Relaxed structures: Cr3Ag on amorphous ZrO2

The learned potential PET-MAD made the oxide and the electrode by melting and quenching. DFT then relaxed the atoms toward forces of 0.1 eV/Å.

A periodic stack of oxide and electrode (Ag23Cr69O84Zr42), relaxed in r2SCAN:
218
Lattice="10.5 0 0 0 10.5 0 0 0 26.2379" pbc="T T T"
Zr 0.756 6.243 0.34
Zr 9.133 9.559 0.682
Zr 9.774 2.561 0.785
O 7.798 7.859 0.779
Zr 6.508 1.303 0.948
O 3.215 0.557 1.011
O 4.971 2.902 1.125
O 0.206 4.449 1.056
O -0.001 0.601 1.201
O 10.46 7.969 1.269
O 4.76 8.313 1.313
O 7.718 3.04 1.384
O 7.379 10.094 1.722
Zr 6.455 4.645 1.756
O 4.54 5.742 1.798
O 2.32 2.847 1.912
O 1.831 6.225 2.182
Zr 1.675 0.293 2.33
Zr 6.729 8.206 2.381
O 2.323 8.882 2.375
O 7.3 6.147 2.821
Zr 3.61 7.301 2.809
O 5.622 1.128 2.92
O 10.113 2.737 2.87
Zr 1.069 4.289 3.031
Zr 4.112 2.652 3.109
Zr 0.606 7.792 3.293
O 10.215 5.896 3.533
O 5.677 4.012 3.563
O 8.401 8.309 3.606
O 0.227 9.816 3.585
O 2.671 1.159 3.882
O 5.269 7.803 3.941
O 8.291 0.864 4.008
O 2.97 4.268 4.006
Zr 8.535 6.382 4.517
O 2.287 7.372 4.499
Zr 6.338 0.832 4.826
Zr 9.294 2.579 4.786
O 8.243 4.393 4.816
O 0.635 3.679 5.009
Zr 9.288 9.855 5.067
O 4.726 2.266 5.168
O 10.172 7.831 5.4
Zr 6.166 4.115 5.539
O 4.763 10.093 5.558
O 7.259 9.567 5.662
Zr 3.04 0.667 5.792
O 7.26 2.364 5.807
O 6.798 6.331 5.871
O 9.935 1.047 5.965
Zr 2.499 4.094 5.964
Zr 5.699 8.166 5.976
O 1.751 9.765 6.211
Zr 1.812 7.778 6.474
O 4.482 4.652 6.635
O 2.462 2.292 6.805
O 1.744 5.715 6.845
O 3.877 7.735 6.798
Ag 7.532 3.203 7.959
Cr 6.855 5.957 8.046
Ag 4.579 2.305 8.116
Ag 9.561 7.586 8.085
Ag 9.549 1.334 8.233
Ag 4.708 10.144 8.156
Cr 5.184 4.971 8.463
Ag 7.081 8.698 8.613
Ag 1.284 3.034 8.715
Cr 1.962 5.638 8.722
Cr 4.32 7.574 8.702
Ag 0.962 9.748 8.847
Cr 9.738 4.965 9.493
Cr 6.697 0.72 9.642
Cr 1.047 6.994 9.814
Ag 3 0.836 10.045
Cr 7.478 4.758 10.018
Cr 6.105 6.79 10.065
Cr 3.025 8.546 10.113
Cr 5.976 2.832 10.199
Cr 3.568 6.032 10.248
Ag 9.045 9.969 10.204
Cr 8.276 2.369 10.41
Cr 3.502 3.597 10.371
Cr 8.832 6.869 10.574
Cr 5.205 9.4 10.62
Ag 0.422 1.63 10.804
Cr 1.405 4.649 10.932
Cr 9.379 4.22 11.425
Cr 5.281 4.698 11.454
Cr 7.119 8.698 11.498
Cr 7.07 0.762 11.706
Ag 0.608 9.118 11.701
Cr 4.915 1.625 11.844
Cr 2.379 7.123 11.884
Cr 4.906 7.339 11.921
Cr 10.378 6.249 12.11
Cr 2.958 2.675 12.223
Cr 7.487 6.062 12.24
Cr 3.199 9.751 12.288
Cr 7.006 3.465 12.46
Cr 3.062 5.165 12.733
Cr 9.002 2.018 12.8
Cr 0.652 3.545 12.823
Cr 5.256 9.744 12.933
Cr 8.981 8.17 12.979
Ag 1.065 0.866 13.303
Cr 8.988 4.451 13.734
Cr 5.246 5.573 13.673
Cr 6.524 7.741 13.795
Cr 7.689 9.869 13.817
Cr 5.036 3.356 13.89
Cr 3.907 7.655 13.909
Cr 6.44 1.329 13.955
Cr 3.874 0.983 14.169
Ag 1.246 7.697 14.162
Cr 9.119 6.753 14.533
Cr 2.816 9.751 14.683
Cr 9.038 0.988 14.802
Cr 7.255 5.549 14.837
Ag 2.493 3.026 14.865
Ag 0.933 5.236 14.877
Cr 10.309 2.849 14.997
Cr 7.614 2.952 15.135
Cr 10.134 9.456 15.075
Cr 5.369 9.562 15.34
Cr 3.647 5.311 15.617
Cr 7.918 8.489 15.602
Cr 5.48 6.984 15.759
Cr 1.057 0.9 15.881
Cr 5.542 4.304 15.948
Cr 5.423 1.687 15.958
Cr 3.323 7.854 16.288
Cr 7.202 0.356 16.38
Cr 3.559 0.043 16.744
Ag 9.221 4.722 16.692
Cr 1.352 9.096 16.886
Cr 9.382 1.97 16.951
Cr 9.567 10.179 17.013
Ag 1.091 3.416 17.321
Ag 9.778 7.438 17.264
Cr 5.45 8.728 17.445
Ag 3.724 2.92 17.464
Ag 1.646 6.136 17.465
Ag 7.205 6.368 17.523
Cr 6.891 2.691 17.62
Cr 4.321 6.218 17.622
Cr 1.514 0.434 17.937
Cr 5.426 0.446 18.037
Cr 3.462 8.795 18.352
Cr 8 1.214 18.453
Ag 7.751 9 18.517
O 6.445 3.552 19.211
O 4.434 5.547 19.536
Zr 0.011 9.412 19.841
O 1.235 0.493 19.903
O 5.146 0.954 19.902
O 2.999 2.484 19.923
O 8.098 5.715 19.94
O 1.572 5.164 20.117
Zr 6.209 6.668 20.197
O 7.98 1.621 20.319
Zr 10.138 5.947 20.262
O 0.782 7.641 20.287
O 3.132 8.897 20.27
Zr 4.729 3.517 20.354
O 10.02 3.796 20.494
Zr 3.25 0.404 20.636
Zr 2.897 6.745 20.556
Zr 7.984 3.645 20.653
O 6.466 8.572 20.927
Zr 6.729 0.108 20.974
Zr 1.488 3.294 21.096
O 8.911 9.654 21.054
O 6.232 4.856 21.422
O 4.696 7.011 21.609
O 3.304 4.264 21.765
O 5.536 2.56 22.075
O 2.246 1.341 22.233
O 9.777 6.194 22.177
O 4.923 10.356 22.25
O 2.351 6.669 22.533
O 8.314 3.455 22.68
Zr 5.314 8.345 22.931
O 0.576 9.239 22.885
O 7.357 0.455 23.009
O 0.942 3.849 22.997
Zr 8.999 9.518 23.072
O 7.375 8.192 23.319
Zr 5.979 4.333 23.407
O 9.883 0.852 23.625
Zr 2.663 4.841 23.669
Zr 5.05 1.367 23.77
Zr 9.641 5.025 23.805
O 3.514 8.895 23.79
O 7.537 5.522 23.87
Zr 1.724 7.991 23.943
Zr 1.377 0.727 24.028
O 4.607 5.717 23.995
Zr 8.329 2.019 24.137
O 4.002 3.177 24.204
O 1.04 6.025 24.511
O 6.45 2.659 24.648
O 3.355 0.897 24.771
O 9.37 3.412 25.149
Zr 7.572 7.169 25.134
O 5.474 7.927 25.06
O 9.091 8.913 25.062
O 1.603 9.675 25.308
O 1.208 2.161 25.548
O 9.384 6.209 25.5
O 5.55 0.303 25.663
O 2.879 4.756 25.863
O 2.691 7.485 25.914
Zr 3.722 9.528 25.942
Zr 4.431 6.32 26.044
O 8.383 1.067 26.08
Zr 3.071 2.618 26.17
O 6.386 5.617 26.215

A periodic stack of oxide and electrode (Ag23Cr69O84Zr42), relaxed in r2SCAN:
218
Lattice="10.5 0 0 0 10.5 0 0 0 27.2314" pbc="T T T"
Zr 7.094 1.02 0.038
O 5.677 6.883 0.111
O 8.037 9.651 0.064
Zr 2.488 2.921 0.254
Zr 9.704 2.969 0.43
O 3.144 0.887 0.548
Zr 7.151 5.553 0.479
O 1.001 4.168 0.978
O 0.292 6.904 1.237
O 7.952 2.401 1.432
O 3.146 6.088 1.379
Zr 9.178 8.523 1.387
O 0.334 1.734 1.538
O 8.93 4.738 1.48
O 5.993 0.754 1.895
Zr 2.14 8.042 1.858
O 0.562 9.327 2.031
O 3.67 2.932 2.052
O 6.157 4.676 2.061
O 3.672 9.333 2.348
Zr 4.063 0.933 2.461
O 8.709 10.175 2.518
Zr 0.278 5.291 2.635
O 8.169 7.335 2.561
Zr 4.109 4.86 2.704
Zr 0.049 0.556 3.078
Zr 7.718 3.71 3.079
O 2.116 0.882 3.535
O 1.998 4.62 3.635
O 6.2 9.084 3.558
O 4.915 6.47 3.726
Zr 7.19 0.425 3.76
O 6.349 2.486 3.848
O 2.537 7.49 3.754
O 9.562 4.264 3.921
O 8.979 1.714 3.989
Zr 4.36 8.538 4.248
O 0.089 6.66 4.27
Zr 7.388 7.656 4.434
O 4.525 0.456 4.496
O 4.322 3.992 4.638
O 7.33 5.442 4.663
O 8.239 9.466 4.981
O 0.367 10.192 5.161
Zr 2.339 0.526 5.456
Zr 2.255 3.873 5.516
O 0.877 2.308 5.638
Zr 1.693 7.082 5.582
Zr 5.418 2.329 5.722
Zr 9.34 5.424 5.663
Zr 5.306 5.614 5.664
O 5.697 7.643 5.745
O 2.974 9.04 5.73
O 7.159 1.249 5.833
Zr 9.312 1.974 6.026
O 3.284 5.855 6.114
O 3.365 2.156 6.23
O 0.84 5.18 6.215
O 8.608 7.255 6.15
Zr 9.547 9.198 6.475
O 8.925 3.767 6.727
O 5.904 3.988 6.689
O 0.616 8.001 7.042
O 9.396 0.508 7.344
Ag 4.243 9.062 8.006
Ag 6.647 0.373 8.276
Ag 2.892 5.973 8.514
Ag 4.233 1.647 8.825
Ag 6.866 3.433 8.777
Ag 9.745 4.94 8.98
Cr 0.722 7.922 8.994
Ag 7.151 8.197 8.956
Ag 0.353 0.317 9.151
Ag 1.669 3.761 9.775
Ag 4.726 7.195 10.102
Cr 2.325 8.712 10.059
Ag 7.351 5.703 10.254
Ag 4.444 3.997 10.403
Cr 1.288 6.388 10.496
Ag 4.774 9.97 10.544
Cr 9.483 7.554 10.614
Ag 8.499 10.149 10.55
Ag 2.285 1.268 10.733
Ag 6.568 1.659 10.742
Ag 9.344 2.468 10.679
Cr 0.505 9.183 11.269
Cr 9.873 4.971 11.613
Cr 6.957 8.007 11.768
Cr 7.047 3.759 12.199
Cr 5.425 5.823 12.214
Cr 2.711 7.616 12.181
Cr 0.84 3.247 12.386
Cr 2.333 5.171 12.361
Cr 0.156 6.981 12.439
Cr 4.513 1.393 12.533
Cr 0.172 0.648 12.649
Cr 2.692 10.002 12.621
Cr 6.558 10.267 12.663
Cr 8.386 6.119 12.834
Cr 4.799 8.425 12.915
Cr 8.485 1.099 13.037
Cr 8.823 8.941 12.966
Cr 4.328 3.94 13.126
Cr 2.387 1.986 13.365
Cr 0.941 8.928 13.62
Cr 8.584 3.582 13.722
Cr 6.952 7.555 13.949
Cr 6.273 2.366 14.033
Cr 6.508 4.999 14.012
Cr 10.471 5.005 13.969
Cr 4.282 6.251 14.082
Cr 4.675 0.112 14.236
Cr 1.656 6.641 14.236
Cr 0.107 2.267 14.33
Cr 2.271 4.28 14.706
Cr 3.082 8.542 14.689
Cr 9.746 7.597 14.813
Cr 7.119 10.256 14.816
Cr 1.585 0.269 14.906
Cr 9.593 10.246 14.983
Cr 3.878 2.166 15.055
Cr 8.388 1.967 15.511
Cr 8.499 5.764 15.494
Cr 5.206 8.327 15.517
Cr 4.715 4.143 15.645
Cr 7.211 3.876 16.05
Cr 10.07 3.879 16.125
Cr 5.908 6.139 16.102
Cr 3.207 6.446 16.146
Cr 5.912 1.683 16.21
Cr 1.807 2.137 16.155
Cr 0.694 5.812 16.21
Cr 7.663 8.296 16.156
Cr 1.222 8.484 16.212
Cr 3.442 10.404 16.262
Cr 10.264 1.184 16.747
Cr 2.578 4.273 16.823
Cr 7.971 0.344 17.073
Cr 5.643 10.058 17.149
Cr 9.955 9.291 17.325
Cr 7.606 6.158 17.535
Cr 3.779 1.712 17.588
Cr 9.665 7.2 17.578
Cr 3.296 8.423 17.61
Cr 5.709 7.946 17.857
Cr 1.805 0.168 17.95
Ag 8.496 2.969 18.221
Ag 5.672 3.842 18.217
Cr 1.318 6.484 18.318
Cr 7.56 8.861 18.433
Ag 1.097 2.849 18.62
Ag 4.12 5.965 18.589
Cr 1.325 8.609 18.933
Cr 3.795 10.324 18.879
Ag 6.331 1.286 19.05
Ag 9.847 0.663 19.266
O 1.077 5.349 19.866
O 7.68 8.85 20.261
O 8.615 3.452 20.624
Zr 9.607 8.431 20.602
O 4.359 10.482 20.632
O 5.599 3.075 20.752
Zr 9.992 4.832 21.11
Zr 2.412 6.52 21.055
O 1.256 8.346 21.056
Zr 5.858 9.07 21.081
O 8.921 6.459 21.222
O 9.634 10.399 21.329
O 3.981 7.846 21.365
Zr 2.776 9.705 21.724
Zr 3.943 2.863 21.839
O 3.258 4.767 21.883
O 2.631 1.32 22.144
Zr 7.187 3.251 22.067
O 6.809 0.065 22.204
O 6.397 7.418 22.199
O 0.845 5.838 22.441
O 9.286 8.426 22.933
O 8.893 4.415 22.97
O 4.618 9.457 23.053
Zr 8.742 10.477 23.064
O 5.453 2.308 23.167
Zr 8.018 6.381 23.217
O 6.423 4.715 23.294
O 8.008 1.99 23.444
O 2.627 7.117 23.358
O 1.585 9.757 23.449
O 0.84 3.349 23.539
Zr 4.779 7.359 23.5
Zr 2.222 4.928 23.819
Zr 0.657 7.914 23.785
Zr 5.681 0.468 24.031
O 10.263 1.032 24.044
O 3.343 3.189 23.973
Zr 1.797 1.416 24.087
Zr 9.539 2.951 24.465
O 9.649 6.439 24.47
O 4.267 5.621 24.642
O 6.772 7.111 24.635
O 7.258 9.898 24.7
O 3.567 0.531 24.895
Zr 5.329 3.735 24.939
O 4.52 8.152 25.402
O 5.936 1.861 25.728
O 1.804 5.744 25.689
O 0.481 8.156 25.706
O 1.338 2.245 25.988
O 9.749 4.315 26.033
O 8.76 1.873 26.247
O 6.757 4.439 26.202
Zr 6.757 8.387 26.162
Zr 10.393 6.287 26.346
Zr 3.651 9.884 26.499
Zr 3.728 6.394 26.563
O 3.906 4.113 26.66
O 5.573 10.012 26.794
O 8.419 7.108 27.027
O 2.742 8.176 27.166

A periodic stack of oxide and electrode (Ag23Cr69O84Zr42), relaxed in r2SCAN:
218
Lattice="10.5 0 0 0 10.5 0 0 0 27.3806" pbc="T T T"
O 2.139 2.819 0.004
Zr 6.999 2.885 0.175
O 8.696 3.98 0.294
Zr 3.345 4.675 0.289
Zr 6.792 10.024 0.413
O 4.767 2.921 0.457
O 0.873 8.771 0.535
O 4.932 5.965 0.557
O 0.028 1.413 0.819
O 2 6.025 0.943
O 2.462 0.372 1.078
O 7.823 1.262 1.068
O 8.873 9.546 1.113
O 5.278 0.626 1.409
O 0.401 3.901 1.718
O 7.309 6.418 1.652
O 9.914 6.473 1.763
O 3.915 8.668 1.986
Zr 1.718 2.265 2.089
O 6.753 3.637 2.051
Zr 5.333 7.234 2.13
O 3.14 4.029 2.27
O 6.531 8.943 2.284
Zr 1.729 9.276 2.284
Zr 8.618 7.976 2.425
Zr 9.296 0.772 2.538
Zr 8.711 4.511 2.482
Zr 5.016 2.814 2.824
Zr 1.419 5.407 2.911
O 0.909 0.669 3.1
O 3.46 1.451 3.203
O 1.684 7.443 3.228
O 10.206 9.15 3.235
O 9.175 2.661 3.335
Zr 4.735 10.191 3.267
O 5.951 1.288 3.846
O 5.118 6.911 4.048
O 1.526 3.003 4.137
O 7.596 5.026 4.144
O 10.141 5.112 4.07
O 8.341 0.136 4.188
O 2.921 9.609 4.163
O 8.28 7.838 4.404
O 4.903 3.849 4.468
O 2.376 5.621 4.758
Zr 1.951 0.849 5.032
O 5.57 9.548 5.149
Zr 1.983 7.728 5.235
Zr 10.264 3.216 5.323
Zr 9.684 9.441 5.381
Zr 8.857 6.151 5.481
Zr 6.931 0.566 5.572
O 10.434 1.232 5.62
Zr 3.089 3.95 5.815
Zr 6.442 4.243 5.832
O 10.464 7.404 5.815
Zr 5.481 7.633 5.84
O 1.181 9.574 5.899
O 3.177 1.931 6.079
O 6.837 2.365 6.317
O 8.778 4.285 6.353
O 6.946 6.32 6.369
O 3.596 7.626 6.403
O 1.165 3.932 6.546
O 8.187 9.853 6.64
O 4.705 4.651 6.841
Ag 1.085 5 8.51
Ag 2.674 7.579 8.564
Ag 9.599 1.316 8.723
Ag 8.621 3.965 8.772
Ag 5.566 4.58 9.053
Ag 10.184 7.766 9.121
Ag 5.473 8.157 9.104
Ag 7.476 10.034 9.217
Ag 3.208 2.63 9.382
Ag 7.673 6.529 9.479
Ag 3.913 10.429 9.886
Ag 6.044 1.888 10.167
Cr 1.219 0.703 10.284
Cr 0.619 3.064 10.369
Cr 3.269 5.246 10.406
Cr 1.391 6.363 10.706
Cr 1.639 9.115 10.705
Cr 9.754 9.991 10.797
Cr 9.942 5.22 10.876
Cr 3.647 7.725 11.005
Cr 8.61 2.464 11.061
Cr 7.087 4.293 11.249
Cr 5.364 6.471 11.312
Cr 7.939 8.474 11.44
Cr 4.476 3.7 11.603
Cr 5.615 9.223 11.766
Cr 7.786 0.451 11.873
Cr 2.557 1.657 11.936
Cr 10.139 7.89 11.873
Cr 1.617 3.802 11.961
Cr 8.079 6.083 12.12
Cr 10.342 1.413 12.156
Cr 3.507 9.794 12.547
Cr 4.935 1.038 12.575
Cr 9.496 3.835 12.55
Cr 3.07 5.687 12.616
Cr 1.927 7.875 12.67
Cr 1.022 10.15 12.757
Cr 6.603 2.834 13.001
Cr 0.288 5.972 13.088
Cr 6.569 7.874 13.124
Cr 5.46 5.229 13.181
Cr 9.009 9.663 13.413
Cr 3.751 3.236 13.588
Cr 4.181 7.475 13.586
Cr 6.8 0.383 13.944
Cr 8.845 1.953 13.869
Cr 7.636 4.77 14.001
Cr 8.77 7.065 14.084
Cr 1.019 2.367 14.153
Cr 2.958 0.871 14.288
Cr 1.556 4.533 14.399
Cr 0.301 8.273 14.352
Cr 5.04 9.421 14.599
Cr 2.435 9.245 14.792
Cr 0.281 0.233 14.928
Cr 2.089 6.77 14.878
Cr 5.12 1.605 15.008
Cr 9.559 4.307 15.111
Cr 6.129 6.644 15.245
Cr 5.539 4.009 15.252
Cr 3.814 5.37 15.268
Cr 7.307 8.793 15.317
Cr 7.459 2.502 15.589
Cr 8.5 0.294 15.845
Cr 3.189 2.822 15.861
Cr 0.031 6.332 15.883
Cr 9.518 8.681 16.121
Cr 3.965 7.805 16.184
Cr 9.99 2.339 16.258
Cr 8.24 6.483 16.328
Cr 1.281 3.947 16.446
Cr 6.181 0.26 16.554
Cr 1.649 1.235 16.613
Cr 7.326 4.484 16.585
Cr 3.823 10.376 16.592
Cr 1.452 8.939 16.67
Cr 5.95 8.538 17.027
Cr 5.144 5.935 17.074
Cr 10.416 0.015 17.491
Cr 8.366 1.548 17.639
Ag 5.489 2.619 17.596
Ag 2.21 6.263 17.61
Ag 9.579 4.672 18.017
Ag 3.079 3.738 18.449
Ag 10.157 7.47 18.414
Ag 7.982 9.51 18.556
Ag 0.499 2.358 18.787
Ag 7.242 6.733 18.778
Ag 3.989 8.043 18.841
Ag 2.306 10.439 18.834
Ag 5.361 0.099 19.046
O 0.936 6.66 20.469
O 3.526 4.209 20.747
O 10.005 2.521 20.878
O 4.308 0.961 21.002
O 6.436 3.564 20.954
O 9.319 8.864 21.048
O 1.512 10.119 21.012
Zr 10.191 0.426 21.114
Zr 2.604 5.895 21.299
O 3.666 7.62 21.253
Zr 3.443 9.663 21.418
Zr 4.705 2.797 21.64
Zr 10.158 7.184 21.874
O 9.201 5.315 22.004
O 6.593 6.796 22.004
Zr 7.232 4.826 22.165
Zr 7.474 9.108 22.153
O 8.459 0.398 22.431
O 5.351 9.165 22.494
Zr 10.23 3.448 22.584
O 1.147 5.028 22.65
O 0.5 1.398 22.856
O 1.103 7.96 23.046
O 3.383 2.934 23.28
O 3.388 6.012 23.283
O 8.654 7.93 23.33
O 5.805 1.696 23.416
O 8.381 3.165 23.429
O 5.626 4.539 23.358
Zr 5.09 7.087 23.393
O 2.994 10.369 23.364
Zr 2.041 1.624 24.132
O 6.987 9.799 24.171
Zr 7.98 1.308 24.336
Zr 4.972 10.333 24.376
O 0.928 3.29 24.605
Zr 1.985 5.142 24.565
O 4.003 8.437 24.599
Zr 1.906 8.714 24.652
Zr 5.136 3.217 24.8
O 6.506 6.874 24.893
O 3.864 1.519 25.306
Zr 8.197 8.26 25.269
O 1.458 0.104 25.56
O 3.567 4.426 25.623
O 1.924 6.957 25.629
O 10.307 8.536 25.63
O 9.572 1.768 25.738
O 6.593 1.831 25.782
O 6.352 4.337 26.129
O 8.325 10.175 26.095
O 0.588 5.027 26.271
O 8.83 6.611 26.444
O 5.119 10.151 26.444
Zr 10.239 10.351 26.793
Zr 0.044 3.195 26.895
Zr 6.884 6.116 26.899
O 6.817 8.173 27.021
Zr 0.324 6.876 27.145
Zr 3.882 1.071 27.326

A periodic stack of oxide and electrode (Ag23Cr69O84Zr42), relaxed in r2SCAN:
218
Lattice="10.5 0 0 0 10.5 0 0 0 26.6331" pbc="T T T"
O 8.24 2.961 0.138
Zr 7.289 5.123 0.065
Zr 6.886 8.544 0.065
O 7.727 10.413 0.098
Zr 6.43 1.646 0.287
Zr 3.842 5.832 0.344
O 1.823 6.048 0.541
O 10.074 1.301 0.965
O 7.972 7.099 1.036
O 0.169 3.783 1.134
O 3.627 7.828 1.141
O 9.968 9.187 1.437
O 2.237 10.361 1.409
O 3.135 4.187 1.61
O 4.914 1.359 1.758
O 10.408 6.553 1.919
O 7.667 4.503 2.024
O 5.218 6.023 1.981
O 6.027 9.037 1.96
O 7.373 1.564 2.2
Zr 8.962 2.878 2.17
Zr 1.238 5.02 2.271
Zr 0.619 0.262 2.463
Zr 3.708 2.581 2.794
Zr 4.544 7.839 2.943
Zr 9.282 7.893 2.951
Zr 6.203 0.227 3.29
O 1.9 1.795 3.303
Zr 6.456 5.241 3.447
O 9.791 1.578 3.612
O 10.051 4.176 3.57
O 4.979 3.858 3.816
O 2.697 7.168 3.766
O 7.853 6.701 3.949
O 7.852 9.345 3.965
O 0.081 9.423 3.983
O 2.207 4.285 4.159
O 4.771 9.431 4.172
O 4.685 1.408 4.413
O 5.271 6.636 4.589
O 10.306 6.915 4.621
Zr 0.669 2.87 4.802
O 7.425 4.104 4.919
O 7.24 1.148 4.967
Zr 9.064 0.246 5.223
Zr 3.572 5.483 5.175
Zr 9.115 5.324 5.349
Zr 1.463 8.001 5.251
Zr 5.83 2.735 5.611
Zr 7.232 8.05 5.674
O 2.338 9.736 5.82
O 0.284 1.236 5.907
Zr 4.296 10.322 6.077
O 10.418 4.117 6.18
O 4.601 4.236 6.314
O 2.45 6.596 6.322
O 8.737 9.18 6.456
O 8.003 6.466 6.561
O 5.699 8.976 6.557
O 5.083 1.439 6.944
Cr 1.033 0.078 7.331
Cr 10.099 9.75 7.939
Ag 5.285 5.066 8.267
Ag 1.199 7.627 8.33
Ag 7.853 0.591 8.513
Ag 2.583 2.222 8.473
Ag 7.567 3.476 8.531
Ag 5.226 8.242 8.692
Ag 10.222 2.3 8.779
Ag 10.009 5.121 8.885
Ag 2.472 5.212 8.883
Ag 7.569 6.541 8.899
Ag 3.04 9.852 9.12
Ag 5.319 1.069 9.384
Cr 9.714 8.182 9.888
Cr 0.993 0.519 10.301
Cr 4.246 3.765 10.387
Cr 5.166 6.351 10.525
Cr 7.241 8.739 10.578
Cr 8.298 2.095 10.669
Cr 2.692 7.651 10.687
Cr 9.412 10.316 10.653
Cr 1.685 3.382 10.818
Cr 6.882 4.749 10.912
Cr 3.217 1.637 11.028
Cr 0.804 6.069 10.975
Cr 4.848 9.22 11.237
Cr 8.755 6.569 11.415
Cr 5.712 2.726 11.476
Cr 9.566 4.394 11.538
Cr 6.976 0.376 11.553
Cr 3.16 5.612 11.57
Cr 0.442 8.288 11.575
Cr 10.374 2.181 11.736
Cr 2.701 9.763 11.987
Cr 6.595 7.219 12.077
Cr 8.705 8.868 12.39
Cr 7.829 2.977 12.509
Cr 5.401 5.059 12.53
Cr 4.639 0.913 12.592
Cr 0.551 10.36 12.632
Cr 4.219 7.577 12.65
Cr 3.533 3.387 12.84
Cr 1.388 4.722 12.786
Cr 1.95 1.727 13.009
Cr 8.692 0.779 13.146
Cr 10.123 6.447 13.319
Cr 6.488 9.362 13.284
Cr 7.781 5.227 13.429
Cr 1.953 7.624 13.361
Cr 10.066 3.781 13.829
Cr 6.481 1.126 14.027
Cr 4.191 9.511 14.016
Cr 5.678 3.375 14.052
Cr 3.572 5.437 14.143
Cr 8.052 7.299 14.229
Cr 10.23 9.027 14.163
Cr 5.574 6.937 14.379
Cr 10.392 1.33 14.624
Cr 1.893 3.357 14.745
Cr 2.016 10.062 14.683
Cr 3.942 1.446 14.844
Cr 8.104 3.077 15.005
Cr 8.11 9.494 15.085
Cr 3.053 7.649 15.189
Cr 1.281 5.563 15.253
Cr 6.583 5.109 15.351
Cr 9.29 5.419 15.505
Cr 3.939 3.616 15.642
Cr 0.373 7.478 15.578
Cr 5.941 8.469 15.82
Cr 8.304 1.114 15.89
Cr 5.893 0.178 16.003
Cr 1.814 1.447 16.054
Cr 10.312 3.53 16.061
Cr 6.127 2.543 16.221
Cr 3.48 9.807 16.56
Ag 4.209 6.01 16.817
Ag 0.102 9.897 16.777
Ag 8.026 7.12 17.041
Cr 4.062 1.585 17.32
Ag 7.97 4.096 17.585
Ag 2.149 3.764 17.652
Ag 2.143 7.772 17.768
Ag 7.825 9.71 17.818
Ag 10.482 5.709 17.883
Ag 9.767 1.735 18.001
Cr 2.518 0.58 18.234
Ag 5.048 3.898 18.25
Cr 6.613 1.559 18.265
Ag 5.5 7.893 18.265
Cr 5.24 0.083 18.446
O 10.418 9.537 19.996
O 7.193 1.944 20.119
O 0.175 2.499 20.061
O 7.198 5.515 20.146
O 2.493 0.677 20.216
O 10.228 6.161 20.288
O 2.318 7.58 20.395
O 5.294 10.271 20.351
O 4.832 7.582 20.465
Zr 7.335 10.443 20.555
O 4.515 3.992 20.667
Zr 6.603 3.705 20.792
Zr 10.437 4.304 20.945
Zr 0.431 0.738 20.964
Zr 3.595 5.973 20.985
Zr 0.373 7.958 20.995
Zr 6.715 7.05 21.141
Zr 3.597 9.38 21.096
Zr 3.195 2.46 21.284
O 2.041 4.466 21.338
O 8.042 8.607 21.337
O 9.03 0.782 21.717
O 8.52 3.857 21.863
O 1.721 9.42 22.128
O 5.281 5.965 22.343
O 1.404 1.932 22.394
O 3.906 0.9 22.503
O 6.216 2.891 22.669
O 6.777 10.496 22.716
O 2.806 6.647 22.841
O 0.089 4.947 22.906
O 4.452 8.761 22.905
O 7.735 6.735 23.028
O 10.272 8.156 22.995
Zr 7.979 1.744 23.224
O 3.425 3.376 23.211
Zr 8.314 8.85 23.456
Zr 1.974 4.916 23.677
Zr 8.672 5.052 23.68
Zr 1.805 8.285 23.935
Zr 4.999 7.025 24.128
Zr 5.119 10.481 24.062
Zr 2.312 1.623 24.213
O 8.915 0.11 24.299
O 9.162 3 24.27
Zr 5.201 3.43 24.448
O 6.429 8.634 24.526
O 6.899 4.679 24.633
O 2.84 10.11 24.615
O 6.545 1.594 24.819
O 1.044 6.473 24.769
O 3.98 5.168 24.953
O 4.117 1.799 25.145
O 1.503 3.468 25.061
O 3.452 7.7 25.249
O 0.627 1.078 25.32
O 8.897 8.289 25.526
O 9.206 5.399 25.732
O 0.967 8.798 25.862
Zr 10.276 2.838 25.967
O 5.828 6.651 26.109
O 5.079 10.028 26.183
Zr 9.754 10.165 26.15
Zr 10.465 6.974 26.457
O 5.683 3.657 26.629
Zr 3.173 9.41 26.59
